Relaxed structures from a DFT study of the etch step CH2F2(g) → CH2F (on 1 O and 1 Ti) + F (on 1 Ti) (CH2F2 breaking its C-F bond) on bare rutile TiO2(110)

They can include metastable forms and reference structures, such as a clean host or a free molecule. Learned potentials proposed many of the starting structures, and made any amorphous part.

A slab (CF2H14O78Ti36), relaxed in r2SCAN+rVV10 with the first 54 atoms held:
131
Lattice="10.9719 0 0 3.3121 10.4601 0 0 0 25" pbc="T T F"
H 0.693 0.504 6
H 3.074 2.247 6
H 5.455 3.991 6
H 7.835 5.734 6
H 10.216 7.477 6
H 12.597 9.221 6
H 6.201 1.511 6.433
O 2.484 1.582 6.391
O 4.865 3.325 6.391
H 8.581 3.255 6.433
H 10.962 4.998 6.433
O 7.245 5.068 6.391
H 2.371 6.741 6.433
O 9.626 6.812 6.391
H 4.751 8.485 6.433
O 12.007 8.555 6.391
H 7.132 10.228 6.433
O 3.415 10.299 6.391
O 6.676 0.872 7.001
O 9.057 2.615 7.001
O 11.438 4.358 7.001
O 2.846 6.102 7.001
O 5.227 7.845 7.001
O 7.608 9.588 7.001
Ti 0 0 8.27
Ti 5.486 0 8.27
O 9.032 0.152 8.27
O 4.321 1.591 8.27
Ti 2.381 1.743 8.27
Ti 7.867 1.743 8.27
O 11.413 1.895 8.27
O 6.701 3.335 8.27
Ti 4.761 3.487 8.27
Ti 10.247 3.487 8.27
O 2.821 3.639 8.27
O 9.082 5.078 8.27
Ti 1.656 5.23 8.27
Ti 7.142 5.23 8.27
O 5.202 5.382 8.27
O 11.463 6.821 8.27
Ti 4.037 6.973 8.27
Ti 9.523 6.973 8.27
O 7.583 7.125 8.27
O 2.871 8.565 8.27
Ti 6.417 8.717 8.27
Ti 11.903 8.717 8.27
O 9.963 8.869 8.27
O 5.252 10.308 8.27
O 6.676 0.872 9.538
O 9.057 2.615 9.538
O 11.438 4.358 9.538
O 2.846 6.102 9.538
O 5.227 7.845 9.538
O 7.608 9.588 9.538
O 2.397 1.73 10.305
O 4.781 3.476 10.305
O 7.161 5.219 10.305
O 9.546 6.965 10.305
O 11.93 8.709 10.312
O 3.327 10.443 10.312
Ti 1.221 0.828 11.472
Ti 3.603 2.578 11.461
O 2.43 4.177 11.549
Ti 5.991 4.322 11.466
O 4.814 5.923 11.549
Ti 8.375 6.071 11.46
O 7.198 7.668 11.549
Ti 10.761 7.817 11.472
Ti 13.134 9.551 11.497
O 8.642 0.695 11.56
O 4.738 1.03 11.555
O 11.023 2.438 11.552
O 7.119 2.775 11.554
O 9.502 4.518 11.555
O 11.883 6.258 11.563
O 3.291 8.002 11.576
O 9.574 9.411 11.552
O 5.672 9.745 11.563
Ti 6.704 0.842 11.673
Ti 9.09 2.585 11.674
Ti 11.466 4.33 11.686
Ti 2.878 6.067 11.686
Ti 5.261 7.811 11.685
Ti 7.638 9.559 11.686
O 2.401 1.737 12.842
O 4.775 3.48 12.843
O 7.157 5.225 12.843
O 9.536 6.961 12.842
O 0.025 0.004 12.852
O 11.906 8.702 12.852
O 6.678 0.87 13.52
O 9.069 2.621 13.52
O 11.453 4.343 13.532
O 2.87 6.062 13.527
O 5.269 7.818 13.527
O 7.629 9.576 13.532
Ti 2.398 1.727 14.635
Ti 4.77 3.479 14.636
Ti 7.158 5.228 14.636
Ti 9.544 6.961 14.635
Ti 11.925 8.708 14.667
Ti 3.325 10.448 14.666
O 9.069 0.112 14.879
O 11.469 1.853 14.948
O 2.871 8.578 14.86
O 9.998 8.811 14.949
O 4.316 1.624 14.968
Ti 7.868 1.753 14.969
O 6.687 3.366 14.965
Ti 10.265 3.474 15.012
O 2.87 3.587 14.973
O 9.064 5.101 14.969
Ti 1.672 5.218 15.015
O 5.249 5.33 14.972
O 11.444 6.841 14.956
Ti 4.055 6.96 15.003
O 7.629 7.072 14.973
Ti 6.435 8.706 15.015
O 5.25 10.34 14.955
Ti 8.817 10.446 15.011
O 6.726 0.843 16.069
O 9.08 2.567 16.069
O 11.451 4.343 16.081
O 2.856 6.108 16.074
O 5.23 7.846 16.075
O 7.629 9.579 16.08
F 12.2 8.933 17.085
F 13.998 10.253 17.086
H 8.817 0.455 17.439
C 12.758 10.057 17.661
H 12.919 9.838 18.714

A slab (CF2H14O78Ti36), relaxed in r2SCAN+rVV10 with the first 54 atoms held:
131
Lattice="10.9719 0 0 3.3121 10.4601 0 0 0 25" pbc="T T F"
H 0.693 0.504 6
H 3.074 2.247 6
H 5.455 3.991 6
H 7.835 5.734 6
H 10.216 7.477 6
H 12.597 9.221 6
H 6.201 1.511 6.433
O 2.484 1.582 6.391
O 4.865 3.325 6.391
H 8.581 3.255 6.433
H 10.962 4.998 6.433
O 7.245 5.068 6.391
H 2.371 6.741 6.433
O 9.626 6.812 6.391
H 4.751 8.485 6.433
O 12.007 8.555 6.391
H 7.132 10.228 6.433
O 3.415 10.299 6.391
O 6.676 0.872 7.001
O 9.057 2.615 7.001
O 11.438 4.358 7.001
O 2.846 6.102 7.001
O 5.227 7.845 7.001
O 7.608 9.588 7.001
Ti 0 0 8.27
Ti 5.486 0 8.27
O 9.032 0.152 8.27
O 4.321 1.591 8.27
Ti 2.381 1.743 8.27
Ti 7.867 1.743 8.27
O 11.413 1.895 8.27
O 6.701 3.335 8.27
Ti 4.761 3.487 8.27
Ti 10.247 3.487 8.27
O 2.821 3.639 8.27
O 9.082 5.078 8.27
Ti 1.656 5.23 8.27
Ti 7.142 5.23 8.27
O 5.202 5.382 8.27
O 11.463 6.821 8.27
Ti 4.037 6.973 8.27
Ti 9.523 6.973 8.27
O 7.583 7.125 8.27
O 2.871 8.565 8.27
Ti 6.417 8.717 8.27
Ti 11.903 8.717 8.27
O 9.963 8.869 8.27
O 5.252 10.308 8.27
O 6.676 0.872 9.538
O 9.057 2.615 9.538
O 11.438 4.358 9.538
O 2.846 6.102 9.538
O 5.227 7.845 9.538
O 7.608 9.588 9.538
O 2.394 1.723 10.308
O 4.783 3.475 10.303
O 7.163 5.218 10.307
O 9.543 6.96 10.303
O 11.934 8.709 10.308
O 3.334 10.446 10.316
Ti 1.22 0.828 11.492
Ti 3.602 2.576 11.454
O 2.432 4.177 11.546
Ti 5.989 4.321 11.467
O 4.814 5.921 11.55
Ti 8.372 6.068 11.467
O 7.197 7.666 11.55
Ti 10.758 7.816 11.453
O 9.577 9.41 11.546
Ti 13.144 9.559 11.492
O 8.643 0.693 11.553
O 4.74 1.028 11.56
O 11.024 2.437 11.553
O 7.119 2.773 11.558
O 9.501 4.517 11.559
O 11.883 6.259 11.56
O 3.292 8.002 11.574
O 5.673 9.745 11.573
Ti 6.706 0.841 11.679
Ti 9.09 2.583 11.677
Ti 11.468 4.33 11.679
Ti 2.878 6.069 11.687
Ti 5.26 7.811 11.688
Ti 7.64 9.557 11.687
O 2.402 1.744 12.838
O 4.775 3.479 12.841
O 7.157 5.224 12.844
O 9.539 6.967 12.841
O 11.909 8.706 12.838
O 3.324 10.457 12.873
O 6.695 0.857 13.527
O 9.074 2.602 13.52
O 11.456 4.344 13.526
O 2.867 6.07 13.529
O 5.259 7.814 13.529
O 7.643 9.566 13.529
Ti 2.404 1.726 14.631
Ti 4.777 3.473 14.635
Ti 7.157 5.222 14.638
Ti 9.543 6.963 14.634
Ti 11.926 8.698 14.63
Ti 3.33 10.448 14.707
O 11.474 1.855 14.948
O 2.854 8.571 14.918
O 5.262 10.336 14.92
O 9.065 0.089 14.951
O 4.318 1.619 14.957
Ti 7.877 1.736 14.992
O 6.693 3.363 14.959
Ti 10.265 3.485 14.993
O 2.874 3.585 14.969
O 9.07 5.103 14.959
Ti 1.679 5.214 15.016
O 5.252 5.328 14.97
O 11.449 6.841 14.957
Ti 4.057 6.959 15.013
O 7.632 7.07 14.97
Ti 6.439 8.703 15.013
O 10.011 8.811 14.969
Ti 8.821 10.443 15.016
O 6.708 0.857 16.077
O 9.085 2.59 16.064
O 11.454 4.334 16.076
O 2.862 6.09 16.078
O 5.238 7.844 16.074
O 7.627 9.579 16.078
F 3.364 10.408 16.996
H 9.294 0.639 17.782
H 10.745 1.752 17.861
C 10.363 0.738 17.964
F 10.699 0.217 19.152
